Relaxed point defects in CuScO2 (R-3m)

Each is one defect in a periodic cell, named by the atoms that it adds and removes. Nearby atoms may have rearranged, and its site needn't be the most stable one. Unless it was free, the lattice is the bulk crystal's, which may come from another functional.

Cu in place of one O atom (Cu16O29Sc15, charge +1), loosely relaxed in r2SCAN:
60
Lattice="4.8236 -8.3547 0 -3.2157 -7.4264 5.677 -8.0393 -0.9283 -5.677" pbc="T T T"
Cu -4.509 -8.716 -4.758
O -6.427 -3.745 -3.864
O -4.851 -6.489 -3.832
Sc -1.554 -10.237 -2.899
Sc -6.461 -7.404 -2.769
Sc -3.199 -7.339 -2.774
Sc -8.057 -4.648 -2.845
Sc -4.835 -4.63 -2.818
Sc -4.904 -10.291 -2.64
O -3.181 -11.084 -1.862
O -1.658 -8.4 -1.907
O -6.515 -11.17 -1.793
O -8.059 -8.371 -1.824
O -4.794 -8.362 -1.822
O 1.551 -8.366 -1.808
O -9.659 -5.577 -1.824
O -6.445 -5.553 -1.79
O -0.01 -5.576 -1.82
O -3.222 -5.544 -1.804
O -4.849 -2.769 -1.837
O -1.59 -2.759 -1.807
Cu -1.604 -8.424 -0.068
Cu -4.885 -14.007 0.006
Cu -8.037 -13.833 0.018
Cu -6.486 -11.164 0.024
Cu -9.657 -11.053 -0.003
Cu -3.161 -11.063 -0.022
Cu -0.053 -11.085 -0.012
Cu 1.388 -8.45 0
Cu -8.105 -8.375 -0.005
Cu -4.775 -8.342 0.008
Cu -6.399 -5.556 0.03
Cu -3.262 -5.589 0.014
Cu 0.007 -5.581 0.002
Cu -1.573 -2.683 0.026
Cu -10.664 -8.585 0.059
O -4.841 -13.892 1.834
O -1.585 -13.934 1.848
O -6.44 -11.142 1.84
O -3.213 -11.138 1.804
O -0.016 -11.146 1.807
O -8.002 -8.359 1.804
O -1.597 -8.358 1.759
O -4.835 -8.337 1.831
O 1.628 -8.346 1.83
O -3.254 -5.586 1.832
O 0.018 -5.568 1.824
O 3.193 -11.122 1.861
Sc -3.218 -14.84 2.788
Sc -1.619 -12.073 2.843
Sc 1.587 -12.101 2.81
Sc -4.804 -12.033 2.845
Sc -6.409 -9.281 2.844
Sc -3.214 -9.261 2.818
Sc -0.041 -9.289 2.796
Sc -1.626 -6.5 2.811
Sc -4.812 -6.52 2.94
O -3.16 -7.45 3.847
O -0.01 -12.979 3.881
O -1.612 -10.195 3.851

Cu in place of one O atom (Cu16O29Sc15, charge +3), loosely relaxed in r2SCAN:
60
Lattice="4.8236 -8.3547 0 -3.2157 -7.4264 5.677 -8.0393 -0.9283 -5.677" pbc="T T T"
O -4.771 -6.561 -3.862
O -6.43 -3.674 -3.845
Sc -4.82 -4.642 -2.894
Sc -6.454 -7.408 -2.782
Sc -8.048 -4.646 -2.836
Sc -1.473 -10.292 -2.656
Sc -4.953 -10.319 -2.573
Sc -3.191 -7.273 -2.624
O -1.651 -8.393 -1.87
O -6.543 -11.186 -1.778
O -3.203 -11.09 -1.834
O -8.034 -8.373 -1.823
O -4.781 -8.379 -1.847
O 1.522 -8.376 -1.845
O -9.66 -5.564 -1.817
O -6.411 -5.56 -1.832
O -0.023 -5.594 -1.824
O -3.229 -5.487 -1.777
O -4.755 -2.831 -1.794
O -1.589 -2.74 -1.789
Cu -10.594 -8.687 -0.1
Cu -4.962 -14.012 0.012
Cu -7.936 -13.765 -0.002
Cu -6.517 -11.206 0.03
Cu 0.018 -11.112 0.02
Cu -9.645 -11.042 0.013
Cu -3.181 -11.039 0
Cu 1.338 -8.531 -0.034
Cu -8.109 -8.425 0.004
Cu -1.63 -8.399 -0.031
Cu -4.739 -8.336 -0.012
Cu -6.373 -5.571 -0.006
Cu -3.279 -5.577 0.031
Cu -0.028 -5.597 -0.003
Cu -1.553 -2.608 0.044
Cu 3.415 -7.697 0.718
O -4.902 -13.922 1.835
O -1.611 -13.92 1.815
O -6.423 -11.147 1.828
O -3.218 -11.125 1.819
O -0.023 -11.141 1.825
O -8.084 -8.41 1.814
O 1.722 -8.371 1.786
O -4.824 -8.326 1.809
O -1.609 -8.335 1.793
O -3.247 -5.594 1.838
O 0.018 -5.568 1.82
O 3.211 -11.075 1.868
Sc -3.234 -14.841 2.751
Sc 1.578 -12.11 2.79
Sc -6.385 -9.279 2.804
Sc -3.223 -9.265 2.808
Sc -0.056 -9.292 2.786
Sc -1.62 -6.48 2.815
Sc -1.631 -12.073 2.856
Sc -4.794 -12.02 2.855
Sc -4.856 -6.496 2.889
O -0.009 -12.969 3.872
O -1.613 -10.179 3.865
O -3.233 -7.411 3.888

Cu in place of one O atom (Cu16O29Sc15, charge -1), loosely relaxed in r2SCAN:
60
Lattice="4.8236 -8.3547 0 -3.2157 -7.4264 5.677 -8.0393 -0.9283 -5.677" pbc="T T T"
Cu -4.542 -8.744 -4.809
O -4.84 -6.427 -3.82
O -6.42 -3.883 -3.809
Sc -1.535 -10.233 -3.167
Sc -6.461 -7.41 -2.826
Sc -3.21 -7.366 -2.826
Sc 0.006 -7.437 -2.838
Sc -8.038 -4.636 -2.81
Sc -3.196 -1.843 -2.786
Sc -4.887 -10.264 -2.655
Sc -4.848 -4.623 -2.741
O -3.153 -11.042 -1.915
O -1.674 -8.439 -1.947
O -8.006 -8.326 -1.869
O -6.496 -11.175 -1.772
O -4.803 -8.344 -1.815
O 1.597 -8.337 -1.756
O -9.676 -5.579 -1.812
O -6.459 -5.6 -1.751
O -3.187 -5.575 -1.795
O -0.01 -5.555 -1.82
O -1.563 -2.775 -1.793
O -4.854 -2.742 -1.848
Cu -3.128 -11.024 -0.072
Cu -1.618 -8.47 -0.092
Cu -4.926 -14.1 0.009
Cu -8 -13.839 0.023
Cu -0.081 -11.043 -0.025
Cu -9.58 -10.752 0.013
Cu -8.286 -8.627 0.016
Cu 1.344 -8.463 0.034
Cu -4.779 -8.338 0.015
Cu -3.243 -5.614 0.018
Cu -0.022 -5.574 -0.002
Cu -1.521 -2.638 0.039
Cu -6.604 -11.096 0.05
Cu -10.657 -8.589 0.089
Cu -6.403 -5.591 0.054
O -4.824 -13.906 1.83
O -3.23 -11.149 1.755
O -0.001 -11.13 1.798
O -1.593 -8.363 1.751
O -4.827 -8.34 1.838
O -3.238 -5.576 1.832
O -0.007 -5.545 1.816
O -1.584 -13.939 1.862
O -6.451 -11.133 1.868
O 3.199 -11.12 1.87
O 1.564 -8.383 1.86
O -7.851 -8.278 1.855
Sc -1.616 -12.066 2.825
Sc 1.592 -12.087 2.798
Sc -4.81 -12.04 2.82
Sc -3.203 -9.271 2.819
Sc -0.063 -9.282 2.902
Sc -4.802 -6.512 2.934
Sc -1.61 -6.514 2.856
O -1.65 -10.26 3.807
O -3.186 -7.448 3.819
O 0.003 -12.964 3.876

Cu in place of one O atom (Cu16O29Sc15, charge -3), loosely relaxed in r2SCAN:
60
Lattice="4.8236 -8.3547 0 -3.2157 -7.4264 5.677 -8.0393 -0.9283 -5.677" pbc="T T T"
Cu -6.552 -3.455 -5.626
Cu -3.22 -9.92 -4.696
O -4.935 -6.435 -3.798
O -6.346 -3.812 -3.8
Sc -3.197 -7.529 -3.306
Sc -8.029 -4.641 -2.865
Sc -4.897 -10.258 -2.771
Sc -1.534 -10.268 -2.798
Sc -6.437 -7.482 -2.75
Sc 0.02 -7.476 -2.773
Sc -3.192 -1.834 -2.813
Sc -4.794 -4.706 -2.733
Sc -1.611 -4.662 -2.724
O -4.801 -13.84 -1.857
O -4.7 -8.38 -1.918
O -1.713 -8.381 -1.926
O -6.496 -11.207 -1.755
O -3.212 -11.162 -1.811
O -3.185 -5.691 -1.828
O -4.757 -2.828 -1.755
O -1.546 -2.74 -1.811
O -8.051 -8.363 -1.717
O 1.61 -8.377 -1.727
O -6.467 -5.583 -1.743
O 0.017 -5.579 -1.737
Cu -6.393 -15.693 -0.419
Cu -4.647 -8.32 -0.083
Cu -1.758 -8.329 -0.083
Cu -4.797 -13.923 0.004
Cu -3.221 -11.273 0.008
Cu -0.088 -11.2 0.045
Cu -3.214 -5.742 0
Cu 3.236 -5.66 0.023
Cu -1.493 -2.533 0.018
Cu -6.424 -11.292 0.066
Cu 0.025 -5.568 0.065
Cu -6.481 -5.477 0.067
Cu -9.03 -8.236 0.16
Cu 2.61 -8.195 0.174
O -4.878 -8.351 1.735
O -1.556 -8.351 1.741
O -3.235 -11.191 1.829
O 3.147 -11.202 1.822
O -0.05 -11.108 1.847
O -3.233 -5.575 1.823
O -1.627 -13.919 1.881
O -4.689 -13.829 1.856
O -6.414 -11.178 1.886
O -7.949 -8.365 1.891
O 1.529 -8.37 1.911
O 0.025 -5.596 1.87
Sc -3.22 -9.27 2.693
Sc 1.575 -12.09 2.802
Sc -1.632 -12.048 2.898
Sc -0.025 -9.243 2.906
Sc -1.586 -6.511 2.932
Sc -4.856 -6.516 2.954
O -3.212 -7.508 3.646
O -0.04 -12.914 3.835
O -1.685 -10.165 3.876

Cu in place of one O atom (Cu16O29Sc15, charge +2, atomic moments summing to 0.7 μB), loosely relaxed in r2SCAN:
60
Lattice="4.8236 -8.3547 0 -3.2157 -7.4264 5.677 -8.0393 -0.9283 -5.677" pbc="T T T"
Cu -4.559 -8.738 -4.853
O -6.425 -3.708 -3.853
O -4.818 -6.518 -3.845
Sc -4.825 -4.637 -2.853
Sc -1.511 -10.262 -2.775
Sc -6.455 -7.404 -2.778
Sc -8.052 -4.643 -2.842
Sc -3.199 -7.309 -2.71
Sc -4.933 -10.308 -2.597
O -1.658 -8.394 -1.889
O -6.531 -11.179 -1.78
O -3.192 -11.085 -1.847
O -8.048 -8.37 -1.826
O -4.788 -8.372 -1.835
O 1.536 -8.368 -1.826
O -9.656 -5.573 -1.821
O -6.43 -5.553 -1.808
O -0.015 -5.583 -1.821
O -3.223 -5.525 -1.793
O -4.81 -2.794 -1.811
O -1.588 -2.749 -1.798
Cu -4.911 -14.017 0.008
Cu -8.012 -13.845 0.009
Cu -6.503 -11.173 0.032
Cu -0.032 -11.093 0.009
Cu -9.651 -11.042 0.005
Cu -3.17 -11.047 -0.01
Cu -10.628 -8.607 -0.037
Cu 1.341 -8.48 -0.02
Cu -8.099 -8.391 -0.003
Cu -1.619 -8.408 -0.049
Cu -4.765 -8.342 -0.003
Cu -6.393 -5.555 0.014
Cu -3.265 -5.589 0.02
Cu 0.005 -5.583 -0.002
Cu -1.55 -2.643 0.037
O -4.87 -13.906 1.832
O -1.598 -13.925 1.833
O -6.43 -11.14 1.839
O -3.216 -11.13 1.812
O -0.019 -11.145 1.821
O -8.04 -8.381 1.808
O 1.67 -8.359 1.807
O -4.83 -8.335 1.82
O -1.599 -8.347 1.775
O -3.25 -5.586 1.833
O 0.023 -5.564 1.821
O 3.201 -11.097 1.866
Sc -3.227 -14.839 2.772
Sc 1.586 -12.103 2.806
Sc -4.798 -12.029 2.847
Sc -6.398 -9.277 2.827
Sc -3.214 -9.262 2.813
Sc -0.047 -9.29 2.793
Sc -1.62 -6.489 2.804
Sc -1.625 -12.071 2.853
Sc -4.834 -6.51 2.91
O -0.009 -12.982 3.874
O -1.611 -10.185 3.859
O -3.187 -7.43 3.86

Cu in place of one O atom (Cu16O29Sc15, charge -2, atomic moments summing to 0.8 μB), loosely relaxed in r2SCAN:
60
Lattice="4.8236 -8.3547 0 -3.2157 -7.4264 5.677 -8.0393 -0.9283 -5.677" pbc="T T T"
Cu -6.521 -3.512 -5.626
Cu -3.223 -10.003 -4.775
O -4.928 -6.45 -3.82
O -6.376 -3.799 -3.796
Sc -3.194 -7.489 -3.217
Sc -4.92 -10.251 -2.775
Sc -1.508 -10.257 -2.802
Sc 0.03 -7.471 -2.752
Sc -4.797 -4.696 -2.757
Sc -8.033 -4.647 -2.818
Sc -3.185 -1.828 -2.807
Sc -6.454 -7.479 -2.739
Sc -1.597 -4.651 -2.745
O -4.699 -8.374 -1.919
O -1.717 -8.38 -1.918
O -3.189 -5.697 -1.855
O -4.822 -13.867 -1.83
O -6.489 -11.2 -1.764
O -3.21 -11.12 -1.835
O -4.766 -2.828 -1.763
O -1.55 -2.751 -1.809
O -8.072 -8.354 -1.711
O 1.635 -8.364 -1.725
O -6.45 -5.577 -1.742
O 0.016 -5.57 -1.736
Cu -6.412 -15.683 -0.377
Cu -1.77 -8.35 -0.072
Cu -4.644 -8.339 -0.08
Cu -4.766 -13.931 0.015
Cu -3.22 -11.192 -0.008
Cu -0.087 -11.201 0.042
Cu -3.215 -5.733 -0.022
Cu 3.171 -5.643 0.017
Cu -1.515 -2.581 0.021
Cu -6.399 -11.239 0.057
Cu -6.462 -5.478 0.066
Cu 0.021 -5.545 0.069
Cu -9.024 -8.278 0.167
Cu 2.585 -8.274 0.162
O -4.865 -8.36 1.739
O -3.225 -11.179 1.818
O 3.178 -11.2 1.839
O -0.047 -11.117 1.85
O -1.568 -8.356 1.752
O -3.228 -5.567 1.801
O -1.633 -13.913 1.878
O -4.694 -13.845 1.854
O -6.412 -11.17 1.879
O -7.939 -8.352 1.904
O 1.518 -8.359 1.919
O 0.024 -5.581 1.878
Sc -3.218 -9.266 2.724
Sc 1.578 -12.088 2.786
Sc -1.63 -12.051 2.896
Sc -0.032 -9.241 2.906
Sc -4.854 -6.521 2.896
Sc -1.592 -6.514 2.901
O -3.221 -7.472 3.672
O -0.017 -12.948 3.849
O -1.679 -10.174 3.88

Cu in place of one O atom (Cu16O29Sc15, charge -4, atomic moments summing to 0.7 μB), loosely relaxed in r2SCAN:
60
Lattice="4.8236 -8.3547 0 -3.2157 -7.4264 5.677 -8.0393 -0.9283 -5.677" pbc="T T T"
Cu -6.77 -3.171 -5.624
Cu -3.21 -9.739 -4.709
O -4.933 -6.456 -3.778
O -6.297 -3.872 -3.775
Sc -3.198 -7.503 -3.197
Sc -4.884 -10.282 -2.898
Sc -1.547 -10.287 -2.904
Sc -8.035 -4.632 -2.949
Sc 0.016 -7.499 -2.751
Sc -1.609 -4.662 -2.757
Sc -3.195 -1.866 -2.789
Sc -6.439 -7.501 -2.728
Sc -4.822 -4.711 -2.7
O -3.218 -11.166 -1.853
O -4.728 -8.41 -1.881
O -1.689 -8.403 -1.891
O -9.59 -5.541 -1.853
O -6.469 -11.192 -1.755
O -3.172 -5.71 -1.824
O 0.02 -5.585 -1.759
O -4.785 -2.818 -1.753
O -1.622 -2.835 -1.776
O -8.077 -8.365 -1.731
O 1.631 -8.371 -1.736
O -6.497 -5.606 -1.742
Cu -6.396 -15.555 -0.467
Cu -4.713 -13.914 0.006
Cu -3.235 -11.222 -0.011
Cu -0.094 -11.203 0.047
Cu -4.651 -8.4 -0.042
Cu -1.754 -8.392 -0.047
Cu -3.226 -5.736 -0.007
Cu 3.132 -5.662 0.041
Cu 0.072 -5.596 0.038
Cu -1.232 -2.246 0.033
Cu -6.377 -11.26 0.061
Cu -9.022 -8.218 0.134
Cu 2.594 -8.225 0.125
Cu -6.523 -5.477 0.057
O 3.083 -11.271 1.836
O -3.234 -11.153 1.832
O -4.845 -8.413 1.785
O -1.589 -8.409 1.783
O -3.243 -5.553 1.801
O 0.04 -5.617 1.837
O -4.684 -13.85 1.855
O -1.644 -13.935 1.862
O -6.433 -11.195 1.882
O -0.023 -11.138 1.85
O -7.922 -8.363 1.89
O 1.503 -8.365 1.904
Sc -1.578 -6.527 2.846
Sc -1.626 -12.055 2.868
Sc 1.593 -12.103 2.87
Sc -3.22 -9.309 2.948
Sc -0.024 -9.276 2.912
Sc -4.861 -6.533 2.862
O -3.213 -7.414 3.623
O -0.066 -12.973 3.848
O -1.604 -10.256 3.895

Cu in place of one Sc atom (Cu16O30Sc14, charge -1, atomic moments summing to 1 μB), relaxed in r2SCAN:
60
Lattice="4.8236 -8.3547 0 -3.2157 -7.4264 5.677 -8.0393 -0.9283 -5.677" pbc="T T T"
O -3.227 -9.287 -3.851
O -4.827 -6.509 -3.862
O -6.432 -3.713 -3.888
Sc -1.594 -10.212 -2.866
Sc -4.819 -4.644 -2.856
Sc -4.831 -10.209 -2.812
Sc -6.432 -7.423 -2.824
Sc -3.21 -7.426 -2.84
Sc -8.04 -4.638 -2.839
Sc -3.159 -1.874 -2.808
O -1.597 -8.36 -1.852
O -6.456 -11.128 -1.822
O -3.199 -11.131 -1.827
O -4.819 -8.351 -1.792
O 1.617 -8.355 -1.82
O -8.033 -8.348 -1.815
O -9.641 -5.556 -1.821
O -6.425 -5.556 -1.817
O -3.232 -5.583 -1.83
O 0.009 -5.58 -1.817
O -1.707 -2.864 -1.76
O -4.834 -2.795 -1.834
Cu -6.414 -16.682 0.006
Cu -4.819 -13.917 0
Cu -3.23 -11.153 -0.007
Cu -0.009 -11.157 -0.009
Cu -6.437 -11.137 -0.005
Cu -8.021 -8.358 0.003
Cu -4.751 -8.403 0.038
Cu -1.553 -8.321 -0.037
Cu 1.625 -8.334 0.006
Cu -3.238 -5.563 -0.007
Cu 0.029 -5.564 0.006
Cu 3.189 -5.585 -0.007
Cu -6.409 -5.544 0.005
Cu -1.651 -2.81 0.035
O -4.824 -13.935 1.82
O -1.587 -13.929 1.824
O -3.234 -11.193 1.798
O -6.433 -11.145 1.813
O -0.004 -11.137 1.818
O 3.21 -11.131 1.85
O -8.009 -8.364 1.82
O -1.503 -8.273 1.758
O 1.625 -8.343 1.831
O -3.22 -5.556 1.816
O 0.021 -5.553 1.828
O -4.739 -8.408 1.862
Sc -3.197 -14.851 2.816
Sc -4.806 -12.044 2.849
Sc -1.64 -12.032 2.82
Cu -3.217 -9.277 2.839
Sc -0.051 -9.263 2.805
Sc -1.619 -6.52 2.826
Sc 1.595 -12.066 2.859
Sc -4.788 -6.529 2.855
O -1.691 -10.15 3.812
O -0.016 -12.987 3.851
O -3.193 -7.368 3.878
Cu -1.681 -10.151 5.638

Sc in place of one O atom (Cu15O29Sc16, charge +1), loosely relaxed in r2SCAN:
60
Lattice="4.8236 -8.3547 0 -3.2157 -7.4264 5.677 -8.0393 -0.9283 -5.677" pbc="T T T"
Cu -4.899 -6.538 -5.587
O -4.923 -6.474 -3.766
O -6.469 -3.77 -3.79
Sc -3.257 -7.369 -2.87
Sc -4.924 -10.28 -2.849
Sc -1.619 -10.247 -2.828
Sc -0.047 -7.443 -2.809
Sc -8.055 -4.683 -2.766
Sc -4.846 -4.627 -2.752
Sc -1.617 -4.634 -2.781
Sc -6.434 -7.473 -2.649
O -4.674 -8.454 -1.936
O -1.698 -8.386 -1.867
O -4.815 -2.682 -1.881
O -6.463 -11.201 -1.822
O -3.265 -11.11 -1.839
O 1.521 -8.456 -1.818
O -3.218 -5.61 -1.783
O -0.027 -5.6 -1.804
O -1.672 -2.767 -1.802
O -8.306 -8.267 -1.676
O -9.663 -5.731 -1.659
O -6.456 -5.579 -1.718
Sc -9.557 -7.412 -0.178
Cu -5.024 -13.087 0.001
Cu -3.359 -11.035 0.008
Cu 0.035 -11.033 -0.025
Cu -6.283 -10.916 0.028
Cu -7.232 -8.678 -0.018
Cu -4.901 -8.551 0.025
Cu 1.591 -8.462 0.04
Cu -1.746 -8.449 -0.026
Cu -3.297 -5.643 0.035
Cu 0.048 -5.583 0.026
Cu -1.663 -2.705 0.041
Cu -6.376 -5.808 0.09
Cu 1.533 -2.872 0.068
Cu 4.292 -8.615 0.412
O -8.452 -8.179 1.538
O -4.845 -13.946 1.704
O -0.016 -11.152 1.82
O -3.245 -11.112 1.846
O -1.639 -8.449 1.813
O -1.594 -14.011 1.908
O -6.443 -11.256 1.866
O 1.475 -8.349 1.892
O -3.316 -5.585 1.856
O 0.038 -5.589 1.857
O -1.65 -2.914 1.871
O -4.631 -8.27 1.954
Sc -1.647 -6.543 2.54
Sc -6.389 -9.268 2.556
Sc -1.635 -12.106 2.792
Sc 1.548 -12.125 2.908
Sc -0.059 -9.326 2.921
Sc -3.218 -9.283 3.014
Sc -4.832 -6.54 3.045
O -0.052 -12.991 3.942
O -1.618 -10.288 3.927
O -3.046 -7.332 4.105

Sc in place of one O atom (Cu15O29Sc16, charge +3), loosely relaxed in r2SCAN:
60
Lattice="4.8236 -8.3547 0 -3.2157 -7.4264 5.677 -8.0393 -0.9283 -5.677" pbc="T T T"
Cu -3.147 -8.9 -5.312
O -6.57 -3.66 -4.065
O -4.831 -6.453 -3.831
Sc -1.571 -10.186 -2.856
Sc -4.872 -10.202 -2.834
Sc -6.443 -7.406 -2.812
Sc -3.211 -7.323 -2.78
Sc -8.046 -4.648 -2.762
Sc -4.821 -4.614 -2.848
Sc -1.57 -4.605 -2.777
Sc -3.195 -1.816 -2.769
O -3.214 -11.071 -1.879
O -4.773 -8.373 -1.864
O -1.66 -8.37 -1.865
O -4.858 -13.875 -1.794
O -6.387 -11.162 -1.813
O -8.03 -8.345 -1.758
O 1.592 -8.338 -1.759
O 0.002 -5.563 -1.756
O -6.417 -5.51 -1.806
O -3.243 -5.502 -1.773
O -4.878 -2.776 -1.812
O -1.461 -2.709 -1.635
Cu -7.946 -13.896 0.035
Cu -4.924 -13.948 0.039
Cu -8.748 -11.439 -0.006
Cu -6.326 -11.117 0.027
Cu -3.2 -11.075 -0.028
Cu -0.11 -11.135 0.027
Cu -4.792 -8.373 -0.024
Cu -1.622 -8.381 -0.024
Cu -6.402 -5.517 0.032
Cu -2.492 -3.095 -0.012
Sc 0.009 -2.178 -0.029
Cu -8.053 -8.355 0.056
Cu 1.579 -8.351 0.058
Cu -0.02 -5.618 0.064
Cu -3.257 -5.539 0.059
O -1.465 -2.722 1.605
O -3.206 -11.149 1.814
O -4.857 -8.322 1.816
O -1.566 -8.326 1.817
O -4.826 -13.851 1.861
O -1.582 -13.906 1.869
O -6.376 -11.088 1.865
O -0.052 -11.101 1.863
O -7.984 -8.353 1.869
O 1.557 -8.354 1.874
O -3.221 -5.619 1.884
O -0.027 -5.563 1.885
Sc -3.212 -9.237 2.621
Sc -3.21 -14.831 2.836
Sc 1.588 -12.086 2.791
Sc -1.624 -12.076 2.889
Sc -0.017 -9.254 2.913
Sc -4.816 -6.514 2.961
Sc -1.621 -6.509 2.963
O 0.039 -12.96 3.891
O -1.749 -10.151 4.049
O -3.211 -7.562 4.016

Sc in place of one O atom (Cu15O29Sc16, charge +5), loosely relaxed in r2SCAN:
60
Lattice="4.8236 -8.3547 0 -3.2157 -7.4264 5.677 -8.0393 -0.9283 -5.677" pbc="T T T"
Cu -4.754 -6.491 -5.57
O -6.325 -3.644 -3.852
O -4.752 -6.513 -3.764
Sc -7.974 -4.609 -2.91
Sc -6.413 -7.434 -2.791
Sc -4.804 -4.649 -2.803
Sc -1.581 -4.62 -2.791
Sc -3.197 -1.852 -2.821
Sc -4.95 -10.282 -2.744
Sc -1.446 -10.295 -2.572
Sc -3.194 -7.261 -2.586
O -3.229 -11.097 -1.886
O -4.75 -8.43 -1.872
O -4.788 -13.808 -1.836
O -6.441 -11.197 -1.774
O -1.645 -8.385 -1.847
O 1.547 -8.388 -1.779
O -8.052 -8.342 -1.761
O -0.045 -5.617 -1.792
O -6.439 -5.538 -1.808
O -3.186 -5.487 -1.671
O -4.727 -2.829 -1.673
O -1.481 -2.722 -1.71
Sc -0.161 -1.937 -0.367
Cu -6.131 -15.648 -0.254
Cu -3.227 -11.161 -0.05
Cu -4.781 -13.756 0.017
Cu -9.02 -11.263 0.039
Cu -4.796 -8.389 -0.04
Cu 1.485 -8.397 0.049
Cu -1.567 -8.32 -0.018
Cu -0.036 -5.68 0.021
Cu -6.437 -5.539 0.026
Cu -6.416 -11.181 0.056
Cu -0.023 -11.187 0.143
Cu -8.149 -8.401 0.054
Cu -2.453 -3.152 0.093
Cu -3.223 -5.532 0.151
O -1.204 -2.424 1.416
O -4.888 -13.903 1.838
O -3.214 -11.195 1.779
O -4.872 -8.323 1.786
O -1.555 -8.298 1.809
O 0.024 -5.575 1.836
O -1.598 -13.931 1.861
O -6.392 -11.134 1.878
O -8.078 -8.432 1.873
O 1.567 -8.391 1.877
O -0.068 -11.153 1.959
O -3.25 -5.637 1.972
Sc -3.208 -9.274 2.435
Sc -3.232 -14.873 2.787
Sc -1.528 -6.455 2.84
Sc -1.677 -12.109 2.919
Sc -0.038 -9.263 2.912
Sc -4.896 -6.551 2.929
Sc 1.47 -12.166 2.977
O -0.056 -13.036 3.97
O -1.797 -10.14 3.998
O -3.298 -7.659 4.109

Sc in place of one O atom (Cu15O29Sc16, charge +2, atomic moments summing to 0.8 μB), loosely relaxed in r2SCAN:
60
Lattice="4.8236 -8.3547 0 -3.2157 -7.4264 5.677 -8.0393 -0.9283 -5.677" pbc="T T T"
Cu -3.141 -8.918 -5.314
O -6.561 -3.676 -4.079
O -4.838 -6.478 -3.852
Sc -1.578 -10.182 -2.866
Sc -4.825 -4.612 -2.897
Sc -4.865 -10.201 -2.831
Sc -6.445 -7.408 -2.811
Sc -3.21 -7.32 -2.796
Sc -8.048 -4.643 -2.728
Sc -1.578 -4.601 -2.745
Sc -3.203 -1.832 -2.71
O -3.207 -11.062 -1.863
O -4.775 -8.367 -1.854
O -1.655 -8.362 -1.867
O -4.886 -13.854 -1.815
O -6.375 -11.184 -1.837
O -6.402 -5.513 -1.807
O -3.262 -5.518 -1.809
O -4.922 -2.8 -1.85
O -8.034 -8.334 -1.748
O 1.584 -8.329 -1.749
O -0.008 -5.574 -1.743
O -1.43 -2.702 -1.626
Cu -7.902 -13.904 0.012
Cu -4.951 -13.918 0.026
Cu -8.714 -11.47 -0.019
Cu -0.082 -11.181 0.023
Cu -6.311 -11.143 0.015
Cu -3.181 -11.055 -0.012
Cu -4.791 -8.372 -0.01
Cu -1.629 -8.387 -0.021
Cu -6.353 -5.488 0.034
Cu -3.293 -5.465 0.041
Cu -2.507 -3.098 0
Sc 0.01 -2.225 0.012
Cu -8.051 -8.362 0.066
Cu 1.58 -8.383 0.069
Cu -0.046 -5.607 0.078
O -1.382 -2.69 1.608
O -3.214 -11.144 1.829
O -4.873 -8.337 1.832
O -1.565 -8.322 1.823
O -1.584 -13.897 1.87
O -4.82 -13.84 1.853
O -6.357 -11.076 1.862
O -0.13 -11.063 1.888
O -7.974 -8.352 1.879
O 1.553 -8.357 1.887
O -3.23 -5.673 1.878
O -0.029 -5.554 1.899
Sc -3.214 -9.228 2.642
Sc 1.58 -12.082 2.651
Sc -3.207 -14.826 2.824
Sc -1.626 -12.068 2.912
Sc -0.026 -9.26 2.935
Sc -4.815 -6.514 2.967
Sc -1.638 -6.503 2.965
O 0.057 -12.955 3.865
O -3.214 -7.538 4.014
O -1.751 -10.15 4.068

Sc in place of one O atom (Cu15O29Sc16, charge +4, atomic moments summing to 0.6 μB), loosely relaxed in r2SCAN:
60
Lattice="4.8236 -8.3547 0 -3.2157 -7.4264 5.677 -8.0393 -0.9283 -5.677" pbc="T T T"
Cu -4.735 -6.498 -5.582
O -6.341 -3.667 -3.857
O -4.804 -6.465 -3.774
Sc -7.989 -4.625 -2.888
Sc -4.907 -10.25 -2.809
Sc -6.428 -7.418 -2.791
Sc -4.807 -4.633 -2.771
Sc -1.578 -4.619 -2.794
Sc -3.195 -1.839 -2.819
Sc -1.487 -10.255 -2.668
Sc -3.192 -7.301 -2.721
O -3.228 -11.093 -1.894
O -4.748 -8.409 -1.885
O -1.647 -8.366 -1.85
O -4.809 -13.826 -1.833
O -6.403 -11.177 -1.801
O 1.58 -8.371 -1.77
O -0.025 -5.586 -1.771
O -6.443 -5.535 -1.789
O -8.046 -8.349 -1.746
O -3.185 -5.528 -1.714
O -4.769 -2.785 -1.705
O -1.482 -2.701 -1.708
Sc -0.171 -1.913 -0.323
Cu -3.214 -11.131 -0.053
Cu -4.786 -8.379 -0.051
Cu -4.845 -13.856 0.011
Cu -9.037 -11.287 0.038
Cu -6.408 -11.167 0.04
Cu -1.585 -8.316 -0.02
Cu -0.061 -5.668 0.046
Cu -6.432 -5.529 0.041
Cu -2.453 -3.239 0.047
Cu -6.237 -15.957 0.097
Cu -0.034 -11.158 0.115
Cu -8.154 -8.376 0.067
Cu 1.529 -8.365 0.051
Cu -3.225 -5.593 0.111
O -1.271 -2.534 1.435
O -4.832 -13.868 1.839
O -3.201 -11.183 1.782
O -4.865 -8.313 1.78
O -1.544 -8.295 1.811
O -1.586 -13.916 1.876
O -6.393 -11.123 1.873
O -0.061 -11.131 1.936
O -8.036 -8.39 1.88
O 1.558 -8.371 1.874
O -3.238 -5.633 1.937
O -0.011 -5.588 1.865
Sc -3.2 -9.258 2.45
Sc -3.218 -14.85 2.823
Sc -1.655 -12.093 2.919
Sc 1.505 -12.14 2.927
Sc -0.022 -9.255 2.917
Sc -4.865 -6.533 2.936
Sc -1.577 -6.476 2.93
O -0.012 -13.011 3.95
O -1.792 -10.13 4.001
O -3.249 -7.632 4.049
